Relaxed structures from a DFT study of C substituting for Si at the coincidence interface of tetragonal MoSi2(110) with β-Si3N4(0001)

They can include metastable forms and reference structures, such as a clean host or a free molecule. Learned potentials proposed many of the starting structures, and made any amorphous part.

A periodic cell (CMo18N32Si59), relaxed in r2SCAN with the first 23 atoms held:
110
Lattice="6.7653 3.9183 0 -6.7868 3.9183 0 -1.0811 -1.0037 25.6823" pbc="T T T"
Si 0.941 5.972 0.062
Si -1.413 4.756 0.24
Mo -3.772 3.502 0.374
Si 0.759 0.897 0.512
Mo 5.305 3.437 0.501
Si 3.086 4.744 0.546
Mo 0.748 3.453 0.586
N -0.237 2.461 22.421
N 4.633 2.502 22.407
N -4.623 2.764 22.398
Si 1.504 2.248 22.485
Si 3.913 4.116 22.478
Si 1.093 5.274 22.542
N 2.167 3.876 22.606
N -2.298 1.153 23.783
N 2.047 1.276 23.806
Si -4.085 3.576 23.821
Si -1.153 2.476 23.9
N -2.33 3.887 23.904
Si -1.728 5.633 23.895
N 0.05 5.395 23.954
Si -2.576 1.001 25.525
Si 1.743 1.267 25.553
Si -0.383 0.195 2.647
Si -4.881 2.825 2.645
Si -2.64 4.116 2.562
Mo -2.629 1.519 2.731
Mo 1.894 1.498 2.724
Si -0.383 2.809 2.701
Si 4.15 2.799 2.655
Si 1.891 4.117 2.696
Mo -0.374 5.423 2.703
Si 0.778 0.869 4.907
Si -1.5 2.177 4.949
Si 3.023 2.168 4.928
Mo -3.751 3.482 4.94
Mo 5.277 3.479 4.942
Si -1.491 4.791 4.898
Si 3.023 4.799 4.916
Si 0.741 6.085 4.916
Mo 0.758 3.48 4.958
Si -0.373 0.217 7.198
Mo -2.62 1.535 7.19
Mo 1.905 1.534 7.17
Si -4.891 2.834 7.177
Si -0.351 2.849 7.203
Si 4.161 2.847 7.167
Si 1.882 4.148 7.216
Si -2.615 4.151 7.2
Mo -0.373 5.46 7.182
Si 0.742 0.897 9.378
Si 3.046 2.219 9.431
Mo -3.744 3.52 9.388
Mo 0.777 3.514 9.4
Mo 5.285 3.526 9.411
Si -1.499 2.226 9.469
Si -1.449 4.832 9.534
Si 3.038 4.798 9.488
Si 0.756 6.107 9.52
Si -0.445 0.361 11.547
Mo 1.869 1.459 11.495
C -3.58 3.634 11.499
Mo -2.735 1.745 11.639
Si 2.01 3.955 11.824
Mo -0.224 5.445 11.761
Si -2.609 5.485 12.143
Si -0.371 2.812 12.216
Si -5.155 3.061 12.392
Si 4.03 4.07 13.731
N -2.072 6.271 13.706
Si 1.528 2.104 13.864
N 2.232 3.78 13.875
N -0.18 2.443 13.963
N -4.716 2.652 14.013
Si 1.059 5.116 13.959
N -2.265 0.922 15.245
N -2.362 3.79 15.154
Si -1.651 5.403 15.22
N 1.992 1.288 15.333
Si -1.278 2.394 15.258
Si -4.104 3.595 15.309
N 0.077 5.192 15.375
Si 1.455 2.195 16.727
N -0.308 2.372 16.722
N 2.174 3.818 16.692
Si 3.941 4 16.682
N -2.128 6.297 16.664
N -4.61 2.761 16.754
Si 1.12 5.24 16.772
N -2.326 0.945 18.125
Si -1.303 2.395 18.145
N -2.352 3.831 18.13
Si -1.64 5.453 18.133
N 1.94 1.344 18.169
Si -4.113 3.647 18.165
N 0.123 5.28 18.195
Si 1.454 2.228 19.599
N -0.311 2.399 19.58
N 4.667 2.422 19.563
N -4.625 2.806 19.596
N 2.166 3.851 19.62
Si 3.931 4.039 19.582
Si 1.115 5.278 19.637
N -2.332 1 21.003
N 1.96 1.373 21.028
Si -1.291 2.435 21.026
Si -4.109 3.672 21.012
Si -1.642 5.494 21.022
N -2.348 3.867 21.062
N 0.118 5.298 21.071

A periodic cell (CMo18N32Si59), relaxed in r2SCAN with the first 23 atoms held:
110
Lattice="6.7653 3.9183 0 -6.7868 3.9183 0 -1.0811 -1.0037 25.6823" pbc="T T T"
Si 0.941 5.972 0.062
Si -1.413 4.756 0.24
Mo -3.772 3.502 0.374
Si 0.759 0.897 0.512
Mo 5.305 3.437 0.501
Si 3.086 4.744 0.546
Mo 0.748 3.453 0.586
N -0.237 2.461 22.421
N 4.633 2.502 22.407
N -4.623 2.764 22.398
Si 1.504 2.248 22.485
Si 3.913 4.116 22.478
Si 1.093 5.274 22.542
N 2.167 3.876 22.606
N -2.298 1.153 23.783
N 2.047 1.276 23.806
Si -4.085 3.576 23.821
Si -1.153 2.476 23.9
N -2.33 3.887 23.904
Si -1.728 5.633 23.895
N 0.05 5.395 23.954
Si -2.576 1.001 25.525
Si 1.743 1.267 25.553
Si -2.622 4.096 2.547
Si -0.363 0.172 2.634
Si -4.866 2.802 2.624
Si 4.168 2.774 2.639
Mo -2.61 1.5 2.71
Mo 1.914 1.476 2.702
Si -0.367 2.783 2.686
Si 1.912 4.094 2.682
Mo -0.355 5.402 2.679
Si 0.81 0.827 4.872
Si -1.465 2.134 4.919
Si 3.056 2.129 4.898
Mo -3.72 3.442 4.905
Mo 0.791 3.436 4.923
Mo 5.31 3.437 4.914
Si -1.46 4.748 4.866
Si 3.056 4.753 4.885
Si 0.778 6.045 4.884
Mo -2.569 1.467 7.136
Mo 1.945 1.482 7.123
Si -4.83 2.782 7.134
Si 4.206 2.782 7.134
Mo -0.32 5.393 7.125
Si -0.313 0.165 7.165
Si -0.307 2.784 7.165
Si -2.586 4.085 7.155
Si 1.929 4.085 7.175
Mo -3.681 3.419 9.325
Mo 5.359 3.419 9.333
Si 0.858 0.821 9.402
Si -1.429 2.128 9.399
Si 3.095 2.132 9.351
Mo 0.808 3.435 9.362
Si -1.448 4.749 9.436
Si 3.066 4.717 9.432
Si 0.819 6.038 9.397
Si -0.24 0.166 11.518
Mo -2.58 1.348 11.524
Mo 2.005 1.453 11.508
Si -2.572 3.909 11.596
Mo -0.347 5.364 11.674
Si 1.905 4.073 11.842
Si -0.446 2.629 12.175
Si -4.715 2.922 12.202
C -1.423 6.064 13.033
Si 3.853 4.251 13.824
Si 1.468 2.144 13.86
N -0.259 2.449 13.936
N 2.073 3.875 13.866
Si 0.873 5.229 13.944
N 4.637 2.561 14.006
N -4.855 2.705 13.965
N -2.448 3.844 15.172
N -2.396 1.035 15.335
N 1.937 1.345 15.339
Si -1.347 2.451 15.263
Si -4.207 3.628 15.266
N -0.023 5.238 15.422
Si -1.753 5.427 15.402
Si 1.399 2.234 16.734
N -0.364 2.416 16.721
N -4.686 2.807 16.739
N 2.11 3.86 16.714
Si 3.866 4.066 16.747
N 4.578 2.435 16.782
Si 1.059 5.28 16.784
N -2.394 3.865 18.145
N -2.37 0.991 18.173
N 1.894 1.372 18.169
Si -1.342 2.433 18.16
Si -4.161 3.677 18.153
N 0.082 5.307 18.222
Si -1.681 5.484 18.203
Si 1.43 2.246 19.605
N -0.334 2.425 19.585
N 4.641 2.447 19.615
N -4.65 2.825 19.591
N 2.145 3.868 19.635
Si 3.905 4.062 19.615
Si 1.095 5.295 19.645
N -2.343 1.017 21.021
N 1.946 1.38 21.024
Si -1.301 2.447 21.036
Si -4.121 3.679 21.01
Si -1.648 5.497 21.041
N -2.358 3.875 21.069
N 0.109 5.303 21.082

A periodic cell (CMo18N32Si59), relaxed in r2SCAN with the first 23 atoms held:
110
Lattice="6.7653 3.9183 0 -6.7868 3.9183 0 -1.0811 -1.0037 25.6823" pbc="T T T"
Si 0.941 5.972 0.062
Si -1.413 4.756 0.24
Mo -3.772 3.502 0.374
Si 0.759 0.897 0.512
Mo 5.305 3.437 0.501
Si 3.086 4.744 0.546
Mo 0.748 3.453 0.586
N -0.237 2.461 22.421
N 4.633 2.502 22.407
N -4.623 2.764 22.398
Si 1.504 2.248 22.485
Si 3.913 4.116 22.478
Si 1.093 5.274 22.542
N 2.167 3.876 22.606
N -2.298 1.153 23.783
N 2.047 1.276 23.806
Si -4.085 3.576 23.821
Si -1.153 2.476 23.9
N -2.33 3.887 23.904
Si -1.728 5.633 23.895
N 0.05 5.395 23.954
Si -2.576 1.001 25.525
Si 1.743 1.267 25.553
Si -4.881 2.791 2.645
Si -2.639 4.085 2.566
Si -0.379 0.162 2.651
Mo -2.629 1.488 2.735
Mo 1.895 1.463 2.729
Si -0.381 2.774 2.698
Si 4.154 2.764 2.656
Si 1.896 4.083 2.7
Mo -0.374 5.389 2.708
Si 0.781 0.807 4.912
Si 3.027 2.109 4.939
Mo -3.748 3.422 4.945
Mo 5.28 3.418 4.949
Si -1.488 4.731 4.904
Si 3.029 4.732 4.92
Si 0.748 6.026 4.92
Si -1.494 2.113 4.952
Mo 0.764 3.417 4.959
Si -0.359 0.131 7.218
Mo -2.609 1.442 7.182
Mo 1.908 1.444 7.176
Si -4.876 2.75 7.185
Si -0.339 2.759 7.197
Si 4.167 2.76 7.193
Si -2.624 4.059 7.2
Si 1.887 4.057 7.224
Mo -0.362 5.375 7.179
Si -1.462 2.094 9.428
Si 3.031 2.088 9.448
Mo -3.718 3.393 9.384
Mo 0.783 3.39 9.409
Mo 5.267 3.397 9.447
Si -1.438 4.695 9.449
Si 0.783 0.75 9.459
Si 3.001 4.726 9.487
Si 0.767 6.01 9.558
Si -0.355 0.207 11.635
Mo -2.648 1.439 11.649
Mo 1.915 1.352 11.571
Si -2.571 4.036 11.563
Mo -0.372 5.38 11.713
Si 1.898 3.914 11.784
Si 4.127 2.573 11.949
Si -0.406 2.682 12.207
C -3.628 2.416 12.963
N 4.686 2.582 13.75
Si 1.025 5.269 13.829
Si 1.538 2.219 13.874
N -4.48 2.733 13.894
N 2.189 3.908 13.885
Si 3.993 4.223 13.854
N -0.178 2.522 13.971
N -2.311 3.939 15.158
Si -1.633 5.571 15.176
N -2.29 1.086 15.326
N 1.992 1.378 15.337
Si -1.256 2.518 15.278
Si -4.035 3.739 15.312
N 0.121 5.41 15.3
Si 1.467 2.286 16.739
N -0.29 2.48 16.738
N 4.674 2.484 16.664
N -4.582 2.858 16.712
N 2.182 3.909 16.691
Si 3.948 4.101 16.718
Si 1.137 5.342 16.724
N -2.341 3.904 18.126
Si -1.626 5.528 18.115
N -2.316 1.021 18.16
N 1.948 1.408 18.167
Si -1.293 2.471 18.159
Si -4.1 3.715 18.157
N 0.141 5.356 18.156
Si 1.461 2.27 19.608
N -0.302 2.449 19.591
N 4.678 2.465 19.562
N -4.618 2.848 19.575
N 2.174 3.891 19.618
Si 3.94 4.081 19.594
Si 1.121 5.319 19.615
N -2.328 1.022 21.017
N 1.963 1.391 21.023
Si -1.289 2.457 21.033
Si -4.108 3.687 21.012
Si -1.636 5.514 21.013
N -2.347 3.886 21.059
N 0.124 5.319 21.056

A periodic cell (CMo18N32Si59), relaxed in r2SCAN with the first 23 atoms held:
110
Lattice="6.7653 3.9183 0 -6.7868 3.9183 0 -1.0811 -1.0037 25.6823" pbc="T T T"
Si 0.941 5.972 0.062
Si -1.413 4.756 0.24
Mo -3.772 3.502 0.374
Si 0.759 0.897 0.512
Mo 5.305 3.437 0.501
Si 3.086 4.744 0.546
Mo 0.748 3.453 0.586
N -0.237 2.461 22.421
N 4.633 2.502 22.407
N -4.623 2.764 22.398
Si 1.504 2.248 22.485
Si 3.913 4.116 22.478
Si 1.093 5.274 22.542
N 2.167 3.876 22.606
N -2.298 1.153 23.783
N 2.047 1.276 23.806
Si -4.085 3.576 23.821
Si -1.153 2.476 23.9
N -2.33 3.887 23.904
Si -1.728 5.633 23.895
N 0.05 5.395 23.954
Si -2.576 1.001 25.525
Si 1.743 1.267 25.553
Si -0.338 0.147 2.638
Si 4.196 2.749 2.646
Si -4.838 2.78 2.632
Si -2.598 4.074 2.55
Mo -2.583 1.478 2.713
Mo 1.94 1.453 2.708
Si -0.337 2.759 2.693
Si 1.939 4.069 2.685
Mo -0.329 5.381 2.685
Si 0.859 0.783 4.887
Si -1.416 2.088 4.925
Si 3.104 2.085 4.909
Mo -3.671 3.399 4.915
Mo 0.842 3.392 4.934
Mo 5.358 3.393 4.922
Si -1.412 4.704 4.876
Si 3.107 4.705 4.894
Si 0.825 6 4.887
Mo -2.499 1.406 7.144
Mo 2.017 1.413 7.148
Si -4.766 2.717 7.14
Mo -0.251 5.33 7.14
Si -0.247 0.097 7.184
Si -0.234 2.723 7.174
Si 4.277 2.714 7.16
Si -2.516 4.018 7.165
Si 2.004 4.023 7.183
Mo -3.591 3.323 9.341
Si 0.923 0.747 9.428
Si -1.326 2.038 9.408
Si 3.205 2.034 9.43
Mo 5.444 3.341 9.377
Mo 0.944 3.35 9.376
Si -1.342 4.611 9.41
Si 3.18 4.639 9.41
Si 0.926 5.962 9.433
Mo 2.065 1.334 11.533
Mo -0.163 5.204 11.535
Si -0.103 -0.111 11.589
Si -2.509 3.98 11.563
Mo -2.398 1.358 11.657
Si 2.147 3.934 11.805
Si 4.451 2.448 12.194
Si -4.621 2.769 12.173
C -1.149 1.95 12.947
Si 1.414 2.187 13.807
N 1.938 3.925 13.825
N -0.432 2.351 13.942
N -4.848 2.73 13.948
Si 3.733 4.271 13.926
Si 0.77 5.342 13.877
N 4.374 2.646 13.971
Si -4.284 3.688 15.245
N -2.527 3.935 15.163
N 1.8 1.389 15.31
Si -1.857 5.571 15.274
N -2.517 1.124 15.391
Si -1.499 2.536 15.371
N -0.116 5.323 15.367
Si 1.328 2.281 16.725
N -0.437 2.484 16.739
N -4.762 2.862 16.718
N 2.026 3.908 16.697
Si 0.972 5.338 16.738
N 4.511 2.488 16.757
Si 3.784 4.102 16.775
Si -4.222 3.71 18.138
N -2.456 3.899 18.139
N -2.425 1.026 18.192
N 1.834 1.408 18.15
Si -1.404 2.473 18.19
N 0.027 5.341 18.2
Si -1.737 5.522 18.165
Si 1.395 2.269 19.602
N -0.368 2.45 19.59
N 4.606 2.463 19.608
N -4.692 2.849 19.577
N 2.109 3.888 19.628
Si 3.871 4.077 19.625
Si 1.055 5.316 19.623
N -2.359 1.026 21.027
N 1.928 1.39 21.013
Si -1.319 2.458 21.047
Si -4.142 3.686 21.001
Si -1.664 5.505 21.029
N -2.378 3.882 21.066
N 0.093 5.313 21.078

A periodic cell (CMo18N32Si59), relaxed in r2SCAN with the first 23 atoms held:
110
Lattice="6.7653 3.9183 0 -6.7868 3.9183 0 -1.0811 -1.0037 25.6823" pbc="T T T"
Si 0.941 5.972 0.062
Si -1.413 4.756 0.24
Mo -3.772 3.502 0.374
Si 0.759 0.897 0.512
Mo 5.305 3.437 0.501
Si 3.086 4.744 0.546
Mo 0.748 3.453 0.586
N -0.237 2.461 22.421
N 4.633 2.502 22.407
N -4.623 2.764 22.398
Si 1.504 2.248 22.485
Si 3.913 4.116 22.478
Si 1.093 5.274 22.542
N 2.167 3.876 22.606
N -2.298 1.153 23.783
N 2.047 1.276 23.806
Si -4.085 3.576 23.821
Si -1.153 2.476 23.9
N -2.33 3.887 23.904
Si -1.728 5.633 23.895
N 0.05 5.395 23.954
Si -2.576 1.001 25.525
Si 1.743 1.267 25.553
Si -4.885 2.809 2.647
Si -2.643 4.101 2.57
Si -0.386 0.178 2.654
Mo -2.635 1.504 2.741
Mo 1.891 1.479 2.738
Si -0.383 2.793 2.7
Si 4.151 2.783 2.658
Si 1.888 4.1 2.7
Mo -0.377 5.406 2.721
Si 0.776 0.84 4.913
Si 3.023 2.142 4.942
Si -1.49 4.767 4.91
Si 3.019 4.766 4.913
Si 0.737 6.058 4.928
Si -1.504 2.146 4.95
Mo -3.755 3.454 4.964
Mo 0.758 3.451 4.973
Mo 5.272 3.45 4.967
Si -0.377 0.176 7.213
Mo -2.618 1.484 7.2
Mo 1.893 1.49 7.201
Si -4.884 2.793 7.189
Si -0.345 2.81 7.189
Si 4.172 2.825 7.225
Si -2.634 4.115 7.194
Si 1.878 4.09 7.229
Mo -0.372 5.425 7.221
Si -1.56 2.245 9.34
Si 0.817 0.722 9.399
Si 3.062 2.147 9.417
Mo 0.724 3.433 9.436
Mo -3.733 3.455 9.399
Mo 5.287 3.505 9.538
Si -1.465 4.792 9.505
Si 2.953 4.795 9.483
Si 0.741 6.035 9.644
C -0.429 1.532 10.776
Mo 1.88 1.507 11.486
Mo -2.659 1.468 11.556
Si -2.672 4.053 11.617
Si 1.938 3.968 11.835
Mo -0.322 5.334 11.8
Si 4.193 2.599 11.895
Si -0.463 2.826 12.28
Si -5.314 3.205 12.372
N 4.786 2.573 13.709
Si 1.541 2.138 13.844
Si 4.04 4.204 13.823
N -4.662 2.687 13.916
N 2.224 3.844 13.879
Si 1.062 5.179 13.929
N -0.192 2.407 13.954
N -2.341 3.88 15.114
Si -1.646 5.511 15.163
N -2.306 1.05 15.321
N 2 1.329 15.315
Si -1.275 2.472 15.275
Si -4.08 3.643 15.259
N 0.086 5.27 15.348
N -2.12 6.36 16.649
Si 1.467 2.236 16.718
N -0.295 2.432 16.723
N -4.599 2.808 16.712
N 2.174 3.862 16.691
Si 3.937 4.058 16.71
Si 1.123 5.29 16.749
N -2.321 0.987 18.149
Si -1.296 2.436 18.148
Si -4.108 3.678 18.142
N -2.346 3.869 18.111
Si -1.635 5.494 18.11
N 1.943 1.375 18.158
N 0.13 5.322 18.176
Si 1.459 2.248 19.596
N -0.306 2.425 19.582
N 4.671 2.442 19.557
N -4.62 2.829 19.576
N 2.17 3.872 19.618
Si 3.935 4.06 19.59
Si 1.118 5.301 19.624
N -2.329 1.01 21.012
N 1.96 1.382 21.023
Si -1.289 2.446 21.027
Si -4.109 3.679 21.006
Si -1.639 5.505 21.013
N -2.347 3.876 21.056
N 0.121 5.31 21.063

A periodic cell (CMo18N32Si59), relaxed in r2SCAN with the first 23 atoms held:
110
Lattice="6.7653 3.9183 0 -6.7868 3.9183 0 -1.0811 -1.0037 25.6823" pbc="T T T"
Si 0.941 5.972 0.062
Si -1.413 4.756 0.24
Mo -3.772 3.502 0.374
Si 0.759 0.897 0.512
Mo 5.305 3.437 0.501
Si 3.086 4.744 0.546
Mo 0.748 3.453 0.586
N -0.237 2.461 22.421
N 4.633 2.502 22.407
N -4.623 2.764 22.398
Si 1.504 2.248 22.485
Si 3.913 4.116 22.478
Si 1.093 5.274 22.542
N 2.167 3.876 22.606
N -2.298 1.153 23.783
N 2.047 1.276 23.806
Si -4.085 3.576 23.821
Si -1.153 2.476 23.9
N -2.33 3.887 23.904
Si -1.728 5.633 23.895
N 0.05 5.395 23.954
Si -2.576 1.001 25.525
Si 1.743 1.267 25.553
Si -2.621 4.085 2.542
Si -0.361 0.159 2.629
Si -4.864 2.791 2.617
Si 4.168 2.759 2.628
Mo -2.608 1.489 2.702
Mo 1.916 1.463 2.697
Si -0.366 2.77 2.675
Si 1.914 4.081 2.676
Mo -0.355 5.391 2.669
Si 0.81 0.808 4.863
Si -1.466 2.109 4.902
Si 3.054 2.107 4.885
Mo -3.717 3.418 4.896
Mo 0.791 3.412 4.912
Mo 5.311 3.416 4.899
Si -1.459 4.722 4.851
Si 3.063 4.731 4.869
Si 0.778 6.019 4.868
Si -0.315 0.128 7.143
Mo -2.573 1.445 7.124
Mo 1.949 1.44 7.116
Si -0.323 2.743 7.143
Si 4.212 2.75 7.107
Si -4.825 2.754 7.109
Si -2.591 4.048 7.149
Si 1.943 4.056 7.126
Mo -0.32 5.355 7.111
Si 3.111 2.104 9.337
Mo 0.808 3.382 9.322
Mo 5.375 3.373 9.312
Si 0.831 5.999 9.333
Si 0.845 0.78 9.38
Si -1.467 2.057 9.441
Mo -3.7 3.402 9.379
Si -1.442 4.702 9.391
Si 3.101 4.688 9.351
C 0.722 3.34 11.438
Si -0.371 0.102 11.506
Mo 1.933 1.668 11.485
Mo -0.084 5.237 11.499
Mo -2.669 1.233 11.591
Si -2.61 4.016 11.588
Si 4.52 2.458 12.295
Si -4.973 3.168 12.259
Si -0.74 2.521 12.367
Si 1.509 2.328 13.915
N -4.824 2.82 13.948
Si 0.947 5.271 13.901
N -0.262 2.479 14.007
N 4.495 2.625 14.027
N 2.104 3.976 14.038
Si 3.825 4.247 13.976
N -2.426 3.926 15.182
N 1.928 1.416 15.346
Si -1.348 2.528 15.339
Si -4.181 3.721 15.282
Si -1.741 5.553 15.313
N -2.388 1.127 15.407
N -0.002 5.327 15.368
N -4.677 2.863 16.729
Si 1.415 2.292 16.762
N -0.346 2.486 16.768
N 4.603 2.489 16.775
N 2.119 3.914 16.782
Si 3.879 4.109 16.786
Si 1.058 5.335 16.757
N -2.357 1.031 18.211
N 1.902 1.403 18.182
Si -1.335 2.475 18.191
Si -4.153 3.708 18.156
N -2.39 3.9 18.159
N 0.088 5.346 18.208
Si -1.673 5.523 18.18
Si 1.437 2.269 19.618
N -0.325 2.453 19.608
N 4.645 2.465 19.615
N -4.647 2.844 19.588
Si 3.911 4.08 19.628
Si 1.097 5.314 19.634
N 2.15 3.888 19.658
N -2.339 1.028 21.037
N 1.95 1.386 21.031
Si -1.302 2.458 21.043
Si -4.119 3.687 21.008
Si -1.645 5.506 21.031
N -2.359 3.883 21.079
N 0.111 5.314 21.08

A slab (CMo18N32Si59), relaxed in r2SCAN with the first 23 atoms held:
110
Lattice="6.7653 3.9183 0 -6.7868 3.9183 0 0 0 36.77" pbc="T T F"
N -0.237 2.461 15.292
N -4.623 2.764 15.269
Si 3.913 4.116 15.349
N -2.154 6.42 15.278
Si 1.504 2.248 15.356
Si 1.093 5.274 15.412
N 2.167 3.876 15.477
N 2.047 1.276 16.677
Si -4.085 3.576 16.692
N 4.467 5.071 16.654
Si -1.153 2.476 16.771
N -2.33 3.887 16.775
N 0.05 5.395 16.824
Si -1.728 5.633 16.766
Si 1.743 1.267 18.424
Si 4.189 4.919 18.395
Si -0.14 4.968 18.615
Si -2.494 3.752 18.793
Mo 1.912 6.416 18.927
Mo -0.333 2.449 19.139
Si 2.005 3.74 19.099
Si 6.443 3.812 19.066
Mo -2.563 6.351 19.054
N 2.169 3.866 6.499
N -0.301 2.463 6.7
N -4.592 2.794 6.701
N -2.16 6.348 6.704
Si 1.283 2.416 6.936
Si 3.868 3.822 6.937
Si 1.354 5.357 6.943
Si -1.312 2.446 8.046
Si -4.104 3.682 8.045
Si -1.638 5.479 8.049
N 1.976 1.416 8.138
N -2.352 3.869 8.074
N 4.381 4.925 8.138
N 0.143 5.256 8.147
N 2.169 3.866 9.544
Si 1.424 2.24 9.604
N -0.336 2.396 9.564
N -4.634 2.862 9.564
Si 3.951 4.034 9.605
Si 1.13 5.324 9.615
N -2.081 6.352 9.566
N 1.94 1.386 11.025
Si -1.308 2.441 11.002
Si -4.11 3.687 10.998
N -2.352 3.87 11.017
N 4.431 4.91 11.023
N 0.135 5.306 11.041
Si -1.632 5.486 11.004
N -0.31 2.424 12.444
N -4.625 2.833 12.44
N -2.109 6.363 12.444
Si 1.453 2.251 12.467
N 2.172 3.87 12.489
Si 3.936 4.058 12.466
Si 1.123 5.301 12.49
N 1.958 1.383 13.893
Si -1.289 2.448 13.892
Si -4.109 3.679 13.872
N -2.347 3.876 13.938
N 4.435 4.931 13.885
N 0.124 5.307 13.933
Si -1.637 5.502 13.889
Si -3.731 3.093 21.125
Si 5.294 3.087 21.208
Si -3.72 5.693 21.208
Si 0.796 5.721 21.2
Mo 0.804 0.47 21.293
Si -1.469 1.786 21.252
Si 0.802 3.093 21.255
Mo -1.465 4.399 21.277
Mo 3.044 4.414 21.297
Si 1.93 1.133 23.497
Mo -0.33 2.438 23.532
Mo 4.184 2.444 23.525
Si -2.581 3.754 23.457
Si 1.937 3.756 23.471
Si 6.455 3.752 23.469
Si -0.347 5.047 23.478
Si 4.175 5.052 23.507
Mo 1.923 6.361 23.518
Si -3.725 3.096 25.744
Si 0.798 5.712 25.75
Mo 0.806 0.485 25.77
Si -1.453 1.79 25.764
Si 3.07 1.79 25.758
Si 0.796 3.093 25.762
Si 5.315 3.085 25.752
Mo -1.459 4.398 25.766
Mo 3.051 4.397 25.776
Si 1.935 1.148 28.044
Mo -0.334 2.437 28.01
Si -2.589 3.749 28.028
Si 6.447 3.745 28.029
Si 1.945 3.758 28.032
Si -0.322 5.046 28.042
Si 4.151 5.034 28.015
Mo -2.579 6.342 28.011
Mo 1.915 6.381 28.008
Mo 0.746 0.624 30.163
C -0.083 2.582 30.229
Mo -1.368 4.273 30.163
Mo 3.027 4.384 30.195
Si -1.691 1.647 30.285
Si -3.803 3.132 30.289
Si -3.639 5.713 30.343
Si 0.844 5.777 30.342
Si -1.479 6.916 30.293

A slab (CMo18N32Si59), relaxed in r2SCAN with the first 23 atoms held:
110
Lattice="6.7653 3.9183 0 -6.7868 3.9183 0 0 0 36.77" pbc="T T F"
N -0.237 2.461 15.292
N -4.623 2.764 15.269
Si 3.913 4.116 15.349
N -2.154 6.42 15.278
Si 1.504 2.248 15.356
Si 1.093 5.274 15.412
N 2.167 3.876 15.477
N 2.047 1.276 16.677
Si -4.085 3.576 16.692
N 4.467 5.071 16.654
Si -1.153 2.476 16.771
N -2.33 3.887 16.775
N 0.05 5.395 16.824
Si -1.728 5.633 16.766
Si 1.743 1.267 18.424
Si 4.189 4.919 18.395
Si -0.14 4.968 18.615
Si -2.494 3.752 18.793
Mo 1.912 6.416 18.927
Mo -0.333 2.449 19.139
Si 2.005 3.74 19.099
Si 6.443 3.812 19.066
Mo -2.563 6.351 19.054
N 2.17 3.866 6.497
N -0.301 2.464 6.699
N -4.591 2.794 6.699
N -2.161 6.348 6.703
Si 1.283 2.416 6.935
Si 3.869 3.821 6.935
Si 1.355 5.358 6.941
Si -1.312 2.446 8.045
Si -4.104 3.682 8.044
Si -1.638 5.479 8.047
N 1.976 1.416 8.137
N -2.352 3.869 8.073
N 4.382 4.924 8.137
N 0.143 5.256 8.145
N 2.169 3.867 9.543
Si 1.424 2.24 9.603
N -0.336 2.396 9.562
N -4.633 2.862 9.563
Si 3.951 4.034 9.604
Si 1.13 5.324 9.614
N -2.081 6.352 9.565
N 1.94 1.386 11.024
Si -1.308 2.441 11.001
Si -4.11 3.687 10.997
N -2.352 3.87 11.016
N 4.431 4.909 11.022
N 0.136 5.307 11.04
Si -1.631 5.486 11.003
N -0.31 2.425 12.443
N -4.625 2.834 12.44
N -2.109 6.363 12.444
Si 1.453 2.251 12.466
N 2.172 3.87 12.488
Si 3.937 4.058 12.465
Si 1.123 5.301 12.49
N 1.958 1.383 13.893
Si -1.289 2.448 13.892
Si -4.109 3.679 13.871
N -2.347 3.876 13.938
N 4.435 4.931 13.885
N 0.124 5.307 13.932
Si -1.637 5.502 13.889
Si -3.725 3.096 21.122
Si 5.3 3.091 21.207
Si -3.715 5.696 21.214
Si 0.801 5.723 21.201
Mo 0.81 0.476 21.289
Si -1.464 1.789 21.256
Si 0.809 3.096 21.253
Mo -1.458 4.401 21.269
Mo 3.052 4.418 21.292
Si 1.936 1.137 23.499
Mo -0.321 2.445 23.522
Mo 4.192 2.446 23.517
Si -2.575 3.76 23.457
Si 1.944 3.759 23.473
Si 6.462 3.754 23.473
Si -0.34 5.052 23.474
Si 4.182 5.055 23.508
Mo 1.929 6.364 23.506
Si -1.435 1.797 25.744
Si -3.717 3.093 25.74
Si 0.803 5.717 25.742
Mo 0.817 0.479 25.755
Si 3.078 1.794 25.758
Si 0.808 3.096 25.78
Si 5.323 3.096 25.769
Mo -1.46 4.414 25.753
Mo 3.072 4.404 25.767
Si 1.92 1.139 28.05
Mo -0.276 2.469 27.95
Si -2.563 3.73 28.005
Si 1.963 3.777 28.039
Si -0.34 5.035 28.044
Si 4.211 5.081 28.03
Mo -2.589 6.349 28.033
Mo 1.905 6.365 27.987
Si 6.441 3.781 28.067
Mo 0.751 0.469 30.207
Si 0.805 3.07 30.223
Si -3.921 3.253 30.223
Mo -1.534 4.203 30.212
Mo 3.22 4.599 30.221
Si 3.083 1.881 30.324
Si 0.79 5.647 30.276
Si -1.454 6.871 30.332
C -2.374 2.287 30.648
